Relaxed point defects in CuInMgTe3 (C2221)

Each is one defect in a periodic cell, named by the atoms that it adds and removes. Nearby atoms may have rearranged, and its site needn't be the most stable one. Unless it was free, the lattice is the bulk crystal's, which may come from another functional.

One Te vacancy (Cu8In8Mg8Te23, charge +2), relaxed in r2SCAN+rVV10:
47
Lattice="3.1351 9.4498 6.2741 3.1351 -9.4498 6.2741 12.5405 0 0" pbc="T T T"
Cu 6.337 1.556 1.536
In 9.37 -1.54 1.57
In 3.51 -1.906 2.001
Cu 12.139 1.824 1.983
Te 1.515 3.067 3.009
Te 7.76 3.08 3.038
Te 7.709 -3.088 3.219
Te 11.144 -0.088 3.196
Te 4.947 0.118 3.157
Te 13.97 -3.101 3.32
Mg 9.436 -4.675 4.7
Cu 6.267 -1.497 4.653
In 9.395 1.522 4.707
Mg 6.246 4.675 4.709
Mg 12.577 4.703 4.708
Mg 3.164 -4.751 4.779
Cu 12.557 -1.509 4.788
In 3.09 1.539 4.756
Te 4.801 -3.02 6.149
Te 7.922 6.422 6.103
Te 11.091 -3.077 6.198
Te 7.625 -0.015 6.246
Te 14.205 6.366 6.229
Te 10.779 -9.443 6.277
Te 13.889 0.021 6.313
Te 7.964 -6.351 6.392
Te 14.206 -6.421 6.354
Te 11.085 3.039 6.352
Te 4.801 3.053 6.384
Mg 9.439 4.749 7.732
Mg 6.257 -4.663 7.816
Mg 12.573 -4.736 7.842
In 9.372 -1.542 7.791
In 15.66 -1.53 7.843
Cu 6.292 1.499 7.788
Mg 15.696 4.695 7.842
Cu 12.52 1.535 7.88
Te 7.699 3.112 9.22
Te 14.001 3.088 9.315
Te 11.214 -0.089 9.384
Te 4.876 0.058 9.371
Te 7.769 -3.072 9.514
Te 14.036 -3.09 9.517
In 9.795 1.937 10.543
Cu 5.843 -1.873 10.589
Cu 12.631 -1.519 10.981
In 15.641 1.53 10.971

One Te vacancy (Cu8In8Mg8Te23, charge -2), relaxed in r2SCAN+rVV10:
47
Lattice="3.1351 9.4498 6.2741 3.1351 -9.4498 6.2741 12.5405 0 0" pbc="T T T"
In 2.5 -1.004 1.291
In 9.395 -1.516 1.572
Cu 6.215 1.532 1.585
Cu 12.279 1.758 1.952
Te 1.599 3.063 3.046
Te 7.772 3.066 3.016
Te 4.894 -0.108 3.071
Te 7.796 -3.104 3.238
Te 11.193 -0.085 3.233
Te 14.072 -3.103 3.316
Mg 3.254 -4.745 4.602
Cu 6.314 -1.514 4.68
In 3.299 1.45 4.679
In 9.422 1.562 4.731
Mg 12.637 4.719 4.697
Mg 9.354 -4.845 4.78
Cu 12.613 -1.6 4.793
Mg 6.427 4.782 4.776
Te 4.865 -3.084 6.186
Te 11.072 -3.147 6.197
Te 14.283 6.391 6.234
Te 7.845 6.599 6.224
Te 7.82 -6.554 6.265
Te 7.691 -0.022 6.28
Te 13.95 0.037 6.266
Te 4.836 3.11 6.348
Te 14.322 -6.415 6.354
Te 11.096 3.131 6.366
Mg 9.333 4.871 7.74
Mg 6.427 -4.769 7.773
Mg 12.63 -4.746 7.843
In 15.705 -1.541 7.804
Cu 12.55 1.538 7.839
Cu 6.382 1.611 7.79
In 9.539 -1.476 7.874
Mg 15.786 4.732 7.951
Te 7.868 3.128 9.231
Te 4.935 0.077 9.338
Te 14.042 3.069 9.318
Te 11.156 0.105 9.438
Te 7.841 -3.087 9.495
Te 14.075 -3.063 9.526
Cu 5.988 -1.797 10.621
Cu 12.513 -1.497 10.91
In 15.693 1.524 11.002
In 8.765 1.002 11.225
Te 13.907 0.008 12.541

One Te vacancy (Cu8In8Mg8Te23, charge +1, atomic moments summing to 0.6 μB), relaxed in r2SCAN+rVV10:
47
Lattice="3.1351 9.4498 6.2741 3.1351 -9.4498 6.2741 12.5405 0 0" pbc="T T T"
In 9.37 -1.509 1.54
Cu 6.276 1.594 1.529
In 3.462 -1.77 1.823
Cu 12.154 1.857 1.948
Te 1.538 3.091 2.988
Te 7.767 3.092 3.013
Te 7.729 -3.049 3.219
Te 11.151 -0.055 3.176
Te 4.956 0.105 3.173
Te 14.016 -3.041 3.26
Mg 3.21 -4.755 4.675
Mg 9.349 -4.757 4.685
Cu 6.281 -1.49 4.698
In 9.394 1.552 4.705
Mg 6.275 4.706 4.695
Mg 12.59 4.723 4.682
Cu 12.546 -1.529 4.762
In 3.084 1.545 4.752
Te 11.06 -3.115 6.138
Te 8.008 6.366 6.124
Te 4.817 -3.051 6.159
Te 14.226 6.404 6.191
Te 10.744 -9.426 6.262
Te 7.887 -6.425 6.32
Te 14.217 -6.379 6.315
Te 7.652 0.007 6.274
Te 13.88 -0.002 6.31
Te 11.107 3.064 6.338
Te 4.816 3.068 6.363
Mg 6.368 -4.682 7.798
Mg 12.575 -4.712 7.817
In 9.49 -1.488 7.801
In 15.684 -1.541 7.832
Cu 6.339 1.581 7.819
Mg 15.724 4.737 7.822
Cu 12.543 1.554 7.859
Mg 9.452 4.667 7.858
Te 4.881 0.089 9.344
Te 7.809 3.012 9.344
Te 14.026 3.115 9.282
Te 11.173 0.041 9.426
Te 14.039 -3.074 9.505
Te 7.823 -3.024 9.495
Cu 5.909 -1.808 10.576
Cu 12.572 -1.485 10.915
In 15.632 1.543 10.965
In 9.214 1.249 11.184

One Mg vacancy (Cu8In8Mg7Te24, charge -2), relaxed in r2SCAN+rVV10:
47
Lattice="3.1351 9.4498 6.2741 3.1351 -9.4498 6.2741 12.5405 0 0" pbc="T T T"
In 9.478 -1.608 1.47
Cu 6.275 1.512 1.564
Cu 12.546 1.505 1.566
In 3.062 -1.609 1.665
Te 7.73 3.079 3.047
Te 13.875 -3.211 3.083
Te 4.885 -0.005 3.129
Te 11.173 -0.03 3.137
Te 14.024 3.054 3.051
Te 7.766 -3.063 3.232
Mg 9.47 -4.804 4.612
Mg 3.042 -4.661 4.648
Cu 12.643 -1.582 4.646
Cu 6.274 -1.508 4.704
In 9.424 1.528 4.697
In 3.225 1.594 4.781
Mg 6.208 4.648 4.794
Mg 12.633 4.782 4.761
Te 4.785 -3.08 6.161
Te 11.073 -3.077 6.152
Te 7.912 6.387 6.179
Te 7.632 0.02 6.289
Te 13.917 0.001 6.251
Te 14.342 6.234 6.324
Te 4.504 9.419 6.27
Te 10.796 9.448 6.271
Te 7.947 -6.373 6.36
Te 14.199 -6.396 6.356
Te 11.087 3.074 6.373
Te 4.657 3.191 6.506
Mg 12.551 -4.728 7.833
In 9.406 -1.554 7.842
In 15.676 -1.511 7.843
Cu 6.197 1.581 7.789
Mg 9.408 4.738 7.843
Mg 6.266 -4.727 7.851
Cu 12.623 1.577 7.892
Te 14.158 3.194 9.17
Te 7.722 3.08 9.312
Te 4.896 0.006 9.429
Te 11.18 0.022 9.395
Te 7.738 -3.073 9.531
Te 14.027 -3.08 9.523
In 15.589 1.601 10.9
Cu 6.159 -1.579 11.035
Cu 12.532 -1.507 10.979
In 9.383 1.53 10.986

One In vacancy (Cu8In7Mg8Te24, charge -3), relaxed in r2SCAN+rVV10:
47
Lattice="3.1351 9.4498 6.2741 3.1351 -9.4498 6.2741 12.5405 0 0" pbc="T T T"
In 9.419 -1.531 1.535
In 3.122 -1.53 1.602
Cu 6.27 1.497 1.563
Cu 12.548 1.553 1.565
Te 7.751 3.064 3.035
Te 14.025 3.109 3.041
Te 11.189 -0.004 3.143
Te 7.747 -3.057 3.237
Te 4.873 0.026 3.166
Te 14.004 -3.087 3.261
Mg 12.42 4.806 4.605
Mg 9.421 -4.749 4.69
Cu 6.204 -1.569 4.746
In 9.416 1.526 4.731
Mg 6.259 4.702 4.72
Mg 3.252 -4.642 4.806
Cu 12.59 -1.44 4.78
In 2.974 1.455 4.791
Te 14.212 6.364 6.145
Te 11.07 -3.083 6.177
Te 7.932 6.395 6.173
Te 4.694 -2.932 6.297
Te 7.622 0.003 6.28
Te 7.923 -6.385 6.371
Te 14.194 -6.342 6.372
Te 14.065 -0.172 6.423
Te 4.781 3.037 6.365
Te 11.097 3.072 6.382
Mg 6.194 -4.642 7.729
Cu 12.618 1.447 7.748
In 9.404 -1.538 7.843
Mg 9.406 4.724 7.843
Mg 15.676 4.71 7.841
Cu 6.194 1.453 7.932
Mg 12.619 -4.64 7.957
Te 4.745 -0.165 9.259
Te 14.03 3.035 9.315
Te 7.708 3.077 9.303
Te 14.125 -2.93 9.378
Te 11.188 0.002 9.408
Te 7.741 -3.085 9.507
Cu 12.612 -1.575 10.934
Cu 6.213 -1.44 10.901
In 15.837 1.457 10.895
In 9.39 1.528 10.952
Te 7.623 -0.008 12.537
Te 13.939 0.022 12.517

One In vacancy (Cu8In7Mg8Te24, charge -2, atomic moments summing to 0.7 μB), relaxed in r2SCAN+rVV10:
47
Lattice="3.1351 9.4498 6.2741 3.1351 -9.4498 6.2741 12.5405 0 0" pbc="T T T"
In 3.131 -1.526 1.579
In 9.41 -1.524 1.557
Cu 6.271 1.505 1.564
Cu 12.549 1.544 1.567
Te 7.759 3.067 3.028
Te 14.014 3.106 3.039
Te 14.009 -3.075 3.247
Te 4.867 0.029 3.162
Te 11.191 -0.003 3.155
Te 7.735 -3.064 3.257
Mg 12.437 4.804 4.624
Mg 9.425 -4.754 4.703
Cu 6.2 -1.559 4.736
In 9.411 1.535 4.733
Mg 6.253 4.696 4.71
Mg 3.236 -4.649 4.787
Cu 12.608 -1.447 4.775
In 2.971 1.471 4.79
Te 11.085 -3.082 6.173
Te 7.944 6.386 6.152
Te 14.208 6.379 6.159
Te 4.675 -2.923 6.281
Te 7.616 -0.009 6.285
Te 7.913 -6.383 6.38
Te 14.206 -6.346 6.377
Te 14.075 -0.185 6.424
Te 4.779 3.034 6.369
Te 11.104 3.063 6.388
Mg 6.178 -4.636 7.739
In 9.405 -1.555 7.842
Cu 12.621 1.444 7.755
Mg 9.407 4.725 7.843
Mg 15.673 4.716 7.842
Mg 12.633 -4.636 7.948
Cu 6.19 1.447 7.925
Te 4.731 -0.181 9.253
Te 14.029 3.03 9.314
Te 7.705 3.066 9.294
Te 14.143 -2.921 9.392
Te 11.193 -0.011 9.401
Te 7.729 -3.086 9.51
Cu 12.618 -1.563 10.945
Cu 6.198 -1.446 10.9
In 15.842 1.473 10.897
In 9.395 1.534 10.952
Te 7.617 -0.009 12.527
Te 13.944 0.029 12.521

One interstitial Te atom (Cu8In8Mg8Te25, charge -2), loosely relaxed in r2SCAN+rVV10:
49
Lattice="3.1351 9.4498 6.2741 3.1351 -9.4498 6.2741 12.5405 0 0" pbc="T T T"
Te 7.623 -0.149 0.106
Cu 6.208 1.478 1.537
In 9.409 -1.781 1.562
In 3.135 -1.567 1.564
Cu 12.612 1.489 1.591
Te 11.191 -0.142 3.016
Te 7.709 3.009 2.981
Te 13.961 -3.13 3.147
Te 13.947 3.137 3.084
Te 4.778 0.066 3.183
Te 7.391 -2.753 3.696
Mg 9.351 -4.68 4.461
In 9.263 1.232 4.521
Mg 3.059 -4.754 4.69
Cu 12.612 -1.524 4.669
In 3.051 1.605 4.742
Mg 6.348 4.696 4.714
Cu 5.845 -1.325 5.031
Mg 12.608 4.772 4.958
Te 14.562 6.718 5.711
Te 11.134 -3.134 6.053
Te 4.633 -9.372 6.223
Te 10.818 2.766 6.155
Te 8.006 -6.316 6.328
Te 4.586 -3.114 6.327
Te 13.901 -0.01 6.306
Te 7.987 6.314 6.264
Te 14.24 -6.439 6.423
Te 7.505 0.063 6.376
Te 4.711 3.195 6.36
In 9.484 -1.514 7.667
Mg 15.397 4.832 7.697
Mg 12.544 -4.755 7.842
Mg 6.276 -4.728 7.845
Cu 12.548 1.582 7.842
Cu 6.274 1.788 7.832
Te 12.555 4.911 7.846
In 15.598 -1.516 8.016
Mg 9.696 4.825 7.984
Te 5.035 0.072 9.297
Te 7.827 3.194 9.315
Te 7.955 -3.105 9.361
Te 11.185 -0.009 9.376
Te 14.268 2.767 9.536
Te 13.961 -3.143 9.629
Cu 6.696 -1.303 10.648
In 9.495 1.613 10.937
Cu 12.467 -1.537 11.005
In 15.824 1.228 11.165

One interstitial Te atom (Cu8In8Mg8Te25, charge -1, atomic moments summing to 0.7 μB), loosely relaxed in r2SCAN+rVV10:
49
Lattice="3.1351 9.4498 6.2741 3.1351 -9.4498 6.2741 12.5405 0 0" pbc="T T T"
Te 7.587 -0.08 0.052
In 3.133 -1.584 1.563
In 9.422 -1.52 1.555
Cu 6.212 1.494 1.566
Cu 12.613 1.505 1.567
Te 7.725 3.004 3.01
Te 11.232 -0.072 3.079
Te 13.961 3.108 3.078
Te 13.968 -3.129 3.159
Te 4.799 0.037 3.168
Te 7.36 -2.854 3.724
Mg 9.361 -4.691 4.527
In 9.314 1.319 4.599
Mg 3.063 -4.78 4.671
Cu 12.62 -1.536 4.682
In 3.072 1.578 4.741
Mg 6.337 4.672 4.735
Mg 12.599 4.768 4.901
Cu 5.828 -1.339 5.047
Te 14.601 6.635 5.686
Te 11.146 -3.141 6.06
Te 10.892 2.845 6.249
Te 7.977 6.32 6.247
Te 7.991 -6.348 6.344
Te 4.585 -3.146 6.323
Te 7.556 0.007 6.349
Te 13.905 -0.022 6.302
Te 14.221 -6.447 6.401
Te 4.737 3.132 6.382
In 9.51 -1.55 7.688
Mg 15.465 4.819 7.709
Mg 6.273 -4.751 7.845
Mg 12.542 -4.77 7.845
Cu 12.543 1.553 7.839
Cu 6.275 1.669 7.83
Te 12.554 5.255 7.843
In 15.574 -1.556 7.993
Mg 9.616 4.812 7.974
Te 4.982 0.016 9.319
Te 7.796 3.127 9.297
Te 7.958 -3.138 9.356
Te 11.181 -0.021 9.38
Te 14.183 2.844 9.441
Te 13.948 -3.149 9.624
Cu 6.724 -1.31 10.616
In 9.478 1.59 10.94
Cu 12.464 -1.542 10.996
In 15.768 1.317 11.085
Te 7.747 0.05 12.509

One interstitial In atom (Cu8In9Mg8Te24, charge +1), relaxed in r2SCAN+rVV10:
49
Lattice="3.1351 9.4498 6.2741 3.1351 -9.4498 6.2741 12.5405 0 0" pbc="T T T"
Te 1.342 0.022 0.016
Cu 6.219 1.55 1.585
Cu 12.552 1.56 1.563
In 3.042 -1.479 1.657
In 9.531 -1.386 1.723
Te 1.563 3.064 2.971
Te 4.894 0.01 3.146
Te 7.73 3.046 3.053
Te 11.278 0.104 3.243
Te 13.976 -3.072 3.289
Te 7.72 -3.014 3.294
Mg 12.632 4.623 4.63
Mg 9.414 -4.71 4.685
Cu 6.245 -1.478 4.731
In 3.157 1.55 4.722
Mg 6.224 4.682 4.681
Mg 3.101 -4.731 4.751
Cu 12.561 -1.509 4.761
In 9.373 1.527 4.755
Te 4.804 -3.065 6.148
Te 11.046 -3.042 6.17
Te 7.782 6.389 6.226
In 10.888 6.371 6.204
Te 14.235 6.436 6.173
Te 10.791 -9.369 6.298
Te 7.616 -0.001 6.307
Te 13.916 0.035 6.276
Te 7.953 -6.357 6.353
Te 14.171 -6.388 6.402
Te 11.046 3.028 6.413
Te 4.793 3.074 6.4
Mg 6.319 -4.67 7.808
Mg 12.46 -4.749 7.808
In 15.709 -1.493 7.776
Cu 6.229 1.5 7.843
Mg 15.678 4.755 7.839
In 9.389 -1.536 7.853
Cu 12.556 1.519 7.852
Mg 9.286 4.653 7.976
Te 14.01 3.092 9.285
Te 14.029 -3.081 9.378
Te 4.892 -0.016 9.416
Te 11.143 0.033 9.397
Te 7.662 3.003 9.385
Te 7.737 -3.052 9.527
Cu 12.478 -1.478 10.942
In 15.693 1.577 10.929
Cu 6.297 -1.49 10.981
In 9.406 1.531 11.026

Te in place of one Cu atom (Cu7In8Mg8Te25, charge +1), loosely relaxed in r2SCAN+rVV10:
48
Lattice="3.1351 9.4498 6.2741 3.1351 -9.4498 6.2741 12.5405 0 0" pbc="T T T"
In 9.309 -1.5 1.483
Cu 6.275 1.529 1.534
In 3.201 -1.609 1.593
Te 13.239 1.106 2.143
Te 7.683 3.103 3
Te 4.92 0.022 3.1
Te 7.716 -3.024 3.225
Te 13.97 -3.049 3.214
Te 10.966 -0.208 3.409
Te 1.851 3.454 3.414
Mg 9.379 -4.715 4.649
Mg 3.03 -4.76 4.682
Cu 6.229 -1.501 4.69
Mg 6.247 4.748 4.704
Cu 12.535 -1.663 4.842
In 9.251 1.631 4.759
Mg 12.395 4.833 4.777
In 3.286 1.464 4.854
Te 4.729 -3.066 6.091
Te 7.981 6.35 6.148
Te 11.006 -3.149 6.234
Te 14.161 6.434 6.178
Te 7.935 -6.376 6.349
Te 14.132 -6.431 6.281
Te 7.595 -0.026 6.291
Te 13.905 -0.023 6.252
Te 11.041 3.044 6.363
Te 4.887 3.1 6.461
Mg 6.335 -4.597 7.692
Mg 12.564 -4.795 7.784
In 15.66 -1.56 7.826
In 9.409 -1.507 7.839
Cu 12.54 1.498 7.771
Mg 9.421 4.733 7.844
Mg 15.662 4.748 7.806
Cu 6.311 1.501 7.876
Te 13.935 3.114 9.198
Te 7.731 3.098 9.294
Te 4.819 0.043 9.361
Te 11.206 0.007 9.363
Te 13.952 -3.067 9.451
Te 7.733 -3.032 9.487
Cu 6.107 -1.553 10.843
Cu 12.521 -1.52 10.948
In 9.477 1.62 10.859
In 15.587 1.622 10.884
Te 7.833 -0.243 12.248
Te 13.863 0.046 12.473

Te in place of one Mg atom (Cu8In8Mg7Te25, charge +2), relaxed in r2SCAN+rVV10:
48
Lattice="3.1351 9.4498 6.2741 3.1351 -9.4498 6.2741 12.5405 0 0" pbc="T T T"
In 3.198 -1.462 1.49
In 9.351 -1.46 1.646
Cu 6.277 1.508 1.566
Cu 12.549 1.54 1.565
Te 7.716 3.061 3.036
Te 14.03 3.088 3.006
Te 4.938 -0.003 3.138
Te 11.172 0.047 3.141
Te 7.739 -3.074 3.243
Te 14.098 -2.883 3.347
In 3.077 1.468 4.623
Mg 3.155 -4.768 4.718
Mg 9.397 -4.686 4.734
Cu 6.284 -1.521 4.701
Cu 12.476 -1.468 4.741
In 9.397 1.563 4.708
Mg 12.533 4.686 4.684
Mg 6.29 4.77 4.668
Te 4.803 -3.065 6.142
Te 14.13 6.564 6.066
Te 11.087 -3.073 6.189
Te 7.946 6.376 6.165
Te 4.511 -9.406 6.267
Te 7.656 -0.019 6.253
Te 13.918 -0.025 6.276
Te 4.937 2.875 6.295
Te 10.744 9.442 6.271
Te 7.971 -6.396 6.364
Te 14.198 -6.367 6.391
Te 11.072 3.074 6.378
Mg 6.292 -4.72 7.793
In 15.678 -1.587 7.839
In 9.407 -1.542 7.838
Cu 12.459 1.437 7.795
Mg 9.412 4.731 7.84
Te 15.688 4.665 7.84
Mg 12.537 -4.72 7.881
Cu 6.346 1.443 7.881
Te 7.747 3.072 9.294
Te 4.892 -0.023 9.407
Te 11.156 -0.023 9.429
Te 13.882 2.879 9.365
Te 7.729 -3.07 9.49
Te 14.016 -3.063 9.535
Cu 6.331 -1.469 10.942
Cu 12.531 -1.522 10.979
In 9.417 1.562 10.971
In 15.729 1.473 11.055

Te in place of one In atom (Cu8In7Mg8Te25, charge +1), relaxed in r2SCAN+rVV10:
48
Lattice="3.1351 9.4498 6.2741 3.1351 -9.4498 6.2741 12.5405 0 0" pbc="T T T"
Te 1.379 0.029 0.023
Te 7.646 0.003 0.016
In 3.114 -1.54 1.582
In 9.423 -1.54 1.553
Cu 6.27 1.509 1.567
Cu 12.546 1.548 1.567
Te 7.72 3.054 3.038
Te 14.007 3.086 3.031
Te 4.893 0 3.121
Te 11.159 0.031 3.108
Te 7.772 -3.091 3.205
Te 13.987 -3.061 3.244
Cu 6.347 -1.483 4.62
Mg 3.117 -4.737 4.675
Mg 9.419 -4.748 4.699
Cu 12.49 -1.496 4.664
In 3.134 1.54 4.69
In 9.409 1.55 4.699
Mg 6.26 4.706 4.707
Mg 12.55 4.716 4.726
Te 4.973 -3.138 6.015
Te 11.066 -3.065 6.159
Te 13.786 0.044 6.21
Te 7.908 6.361 6.205
Te 14.224 6.391 6.157
Te 7.663 0 6.257
Te 7.954 -6.396 6.37
Te 14.211 -6.37 6.379
Te 4.786 3.052 6.38
Te 11.078 3.06 6.384
Mg 12.49 -4.755 7.819
Te 15.674 -1.65 7.846
In 9.403 -1.548 7.839
Cu 6.29 1.516 7.813
Mg 9.405 4.713 7.844
Mg 15.672 4.726 7.838
Mg 6.317 -4.75 7.856
Cu 12.514 1.513 7.867
Te 14.021 3.048 9.297
Te 7.729 3.057 9.3
Te 11.146 -0.006 9.423
Te 7.746 -3.067 9.518
Te 5.024 0.049 9.474
Te 13.826 -3.134 9.654
Cu 6.319 -1.498 11.012
In 9.402 1.548 10.984
In 15.674 1.541 10.994
Cu 12.465 -1.48 11.064

Cu in place of one Te atom (Cu9In8Mg8Te23, charge -1), relaxed in r2SCAN+rVV10:
48
Lattice="3.1351 9.4498 6.2741 3.1351 -9.4498 6.2741 12.5405 0 0" pbc="T T T"
Te 7.61 0.021 0.018
In 9.417 -1.477 1.586
Cu 6.138 1.559 1.567
In 2.705 -1.124 1.698
Cu 12.594 1.443 1.814
Te 7.734 3.063 3.034
Te 14.077 3.076 3.12
Te 7.805 -3.1 3.243
Te 4.897 -0.029 3.218
Te 11.21 -0.09 3.274
Te 14.103 -3.164 3.436
Mg 3.26 -4.856 4.735
Cu 6.34 -1.542 4.738
In 9.458 1.613 4.739
Mg 9.216 -4.981 4.803
Cu 12.547 -1.659 4.826
In 3.189 1.504 4.802
Mg 6.363 4.822 4.75
Mg 12.753 4.9 4.777
Te 7.614 -6.76 6.197
Te 11.055 -3.311 6.166
Te 4.856 -3.105 6.213
Te 14.538 6.745 6.185
Te 7.719 0.006 6.284
Te 13.836 0.01 6.324
Te 7.757 6.606 6.316
Te 14.369 -6.585 6.431
Te 4.799 3.174 6.377
Te 11.118 3.234 6.377
Cu 3.918 9.014 6.503
Mg 6.376 -4.887 7.747
In 9.546 -1.591 7.773
In 15.635 -1.579 7.801
Cu 6.329 1.623 7.767
Mg 9.312 4.853 7.814
Mg 12.668 -4.829 7.878
Cu 12.445 1.566 7.882
Mg 15.741 4.839 7.944
Te 4.843 0.09 9.247
Te 7.841 3.035 9.291
Te 14.012 3.091 9.304
Te 7.801 -3.122 9.393
Te 11.05 0.023 9.453
Te 14.032 -3.071 9.581
Cu 6.497 -1.281 10.601
In 8.519 0.683 10.894
Cu 12.455 -1.508 10.986
In 15.672 1.527 10.981

Cu in place of one Te atom (Cu9In8Mg8Te23, charge -3), relaxed in r2SCAN+rVV10:
48
Lattice="3.1351 9.4498 6.2741 3.1351 -9.4498 6.2741 12.5405 0 0" pbc="T T T"
Te 7.547 -0.015 0.087
Cu 0.552 -0.574 0.506
In 2.884 -1.285 1.366
Cu 12.685 1.723 1.378
In 9.481 -1.47 1.569
Cu 6.126 1.604 1.624
Te 11.624 -0.086 2.763
Te 7.784 3.02 3.036
Te 1.574 3.093 3.008
Te 4.866 -0.062 3.193
Te 14.17 -3.17 3.319
Te 7.831 -3 3.31
Cu 12.637 -1.588 4.645
Mg 3.251 -4.841 4.669
In 9.616 1.225 4.746
In 3.143 1.475 4.739
Mg 6.41 4.686 4.726
Mg 12.727 4.832 4.71
Mg 9.26 -4.886 4.841
Cu 6.24 -1.532 4.792
Te 11.027 -3.073 6.116
Te 14.491 6.599 6.147
Te 7.652 -6.684 6.224
Te 4.816 -3.161 6.238
Te 13.811 0.017 6.32
Te 7.959 6.353 6.265
Te 14.169 -6.313 6.363
Te 4.742 3.137 6.369
Te 11.259 3.24 6.386
Te 7.443 -0.009 6.466
Mg 6.464 -4.801 7.795
In 9.418 -1.456 7.804
In 15.661 -1.539 7.789
Mg 12.479 -4.673 7.899
Cu 6.235 1.713 7.917
Mg 9.517 4.752 7.878
Cu 12.419 1.529 7.963
Mg 15.712 4.783 7.964
Te 7.902 3.028 9.349
Te 4.811 0.101 9.366
Te 13.988 3.076 9.364
Te 7.85 -3.097 9.511
Te 14.049 -3.036 9.548
Te 10.968 0.04 9.562
Cu 6.431 -1.326 10.734
Cu 12.457 -1.521 10.978
In 15.6 1.503 11.075
In 8.353 0.693 11.201

Cu in place of one Mg atom (Cu9In8Mg7Te24, charge -1), relaxed in r2SCAN+rVV10:
48
Lattice="3.1351 9.4498 6.2741 3.1351 -9.4498 6.2741 12.5405 0 0" pbc="T T T"
In 9.46 -1.587 1.506
In 3.087 -1.584 1.625
Cu 6.278 1.504 1.562
Cu 12.547 1.511 1.564
Te 7.724 3.073 3.048
Te 14.029 3.061 3.032
Te 13.909 -3.18 3.141
Te 4.884 0.004 3.138
Te 11.169 -0.013 3.133
Te 7.758 -3.06 3.232
Mg 9.453 -4.759 4.644
Mg 3.084 -4.712 4.664
Cu 12.58 -1.556 4.66
Cu 6.272 -1.503 4.701
In 9.413 1.533 4.701
Mg 12.602 4.735 4.736
In 3.183 1.582 4.76
Mg 6.23 4.691 4.76
Te 4.788 -3.077 6.149
Te 11.075 -3.07 6.167
Te 13.919 -0.015 6.25
Te 7.923 6.39 6.175
Te 7.627 0.02 6.281
Te 14.314 6.265 6.265
Te 4.508 9.433 6.271
Te 7.959 -6.379 6.356
Te 14.199 -6.388 6.369
Te 11.085 3.065 6.376
Te 4.707 3.165 6.483
Mg 6.277 -4.723 7.828
In 9.407 -1.532 7.84
In 15.678 -1.534 7.84
Cu 6.214 1.549 7.825
Mg 9.412 4.736 7.839
Cu 15.687 4.733 7.837
Mg 12.546 -4.725 7.85
Cu 12.612 1.549 7.857
Te 14.116 3.172 9.191
Te 7.738 3.067 9.302
Te 4.895 -0.011 9.427
Te 11.188 0.021 9.398
Te 7.741 -3.068 9.514
Te 14.03 -3.078 9.53
In 15.633 1.586 10.92
Cu 6.221 -1.557 11.018
Cu 12.537 -1.505 10.977
In 9.402 1.531 10.982
Te 13.935 0 12.536

Cu in place of one In atom (Cu9In7Mg8Te24, charge -2), relaxed in r2SCAN+rVV10:
48
Lattice="3.1351 9.4498 6.2741 3.1351 -9.4498 6.2741 12.5405 0 0" pbc="T T T"
In 3.128 -1.532 1.572
In 9.406 -1.532 1.561
Cu 6.272 1.506 1.566
Cu 12.546 1.536 1.565
Te 7.759 3.073 3.023
Te 14.027 3.079 3.044
Te 4.881 0.011 3.15
Te 11.188 -0.005 3.149
Te 14.013 -3.08 3.244
Te 7.731 -3.062 3.253
Mg 12.471 4.777 4.629
Mg 9.412 -4.745 4.702
In 9.411 1.53 4.72
Mg 6.266 4.703 4.707
Mg 3.205 -4.674 4.775
Cu 6.202 -1.551 4.75
Cu 12.591 -1.472 4.755
In 3.035 1.461 4.775
Te 11.074 -3.076 6.172
Te 7.943 6.389 6.156
Te 14.202 6.371 6.161
Te 4.687 -2.961 6.286
Te 7.624 0 6.274
Te 7.918 -6.379 6.382
Te 14.193 -6.372 6.363
Te 14.032 -0.14 6.403
Te 4.787 3.048 6.365
Te 11.096 3.066 6.378
Mg 6.204 -4.661 7.777
In 9.403 -1.538 7.841
Cu 15.674 -1.547 7.835
Cu 12.599 1.465 7.793
Mg 9.406 4.721 7.841
Mg 15.676 4.715 7.84
Mg 12.611 -4.659 7.903
Cu 6.206 1.465 7.892
Te 4.771 -0.138 9.278
Te 14.02 3.049 9.315
Te 7.712 3.067 9.301
Te 14.125 -2.957 9.392
Te 11.181 0.002 9.41
Te 7.74 -3.082 9.509
Cu 6.212 -1.479 10.918
Cu 12.604 -1.55 10.93
In 15.772 1.463 10.909
In 9.393 1.532 10.965
Te 7.616 -0.01 12.527
Te 13.925 0.01 12.53

Cu in place of one In atom (Cu9In7Mg8Te24, charge -1, atomic moments summing to 0.8 μB), relaxed in r2SCAN+rVV10:
48
Lattice="3.1351 9.4498 6.2741 3.1351 -9.4498 6.2741 12.5405 0 0" pbc="T T T"
In 3.142 -1.528 1.552
In 9.393 -1.529 1.582
Cu 6.27 1.508 1.564
Cu 12.545 1.52 1.566
Te 7.761 3.072 3.017
Te 14.012 3.073 3.041
Te 14.022 -3.069 3.23
Te 4.88 0.014 3.154
Te 11.186 -0.01 3.158
Te 7.713 -3.07 3.274
Mg 9.412 -4.749 4.711
Cu 12.601 -1.481 4.749
In 9.405 1.536 4.72
Mg 6.265 4.702 4.7
Mg 12.487 4.769 4.65
Mg 3.187 -4.682 4.759
Cu 6.191 -1.548 4.754
In 3.042 1.493 4.769
Te 7.963 6.383 6.135
Te 11.081 -3.075 6.166
Te 14.193 6.384 6.175
Te 4.659 -2.96 6.29
Te 7.616 -0.009 6.283
Te 7.91 -6.38 6.388
Te 14.204 -6.381 6.367
Te 14.037 -0.14 6.388
Te 4.791 3.049 6.374
Te 11.097 3.058 6.38
Mg 6.196 -4.661 7.792
In 9.402 -1.551 7.84
Cu 15.677 -1.523 7.839
Cu 12.597 1.46 7.79
Mg 9.406 4.72 7.841
Mg 15.674 4.725 7.84
Mg 12.615 -4.661 7.89
Cu 6.208 1.464 7.891
Te 4.773 -0.136 9.292
Te 14.013 3.048 9.304
Te 7.713 3.061 9.298
Te 14.153 -2.962 9.388
Te 11.189 -0.012 9.401
Te 7.731 -3.081 9.514
Cu 6.208 -1.485 10.925
Cu 12.621 -1.548 10.924
In 15.764 1.492 10.913
In 9.398 1.536 10.962
Te 7.62 -0.013 12.521
Te 13.927 0.012 12.525
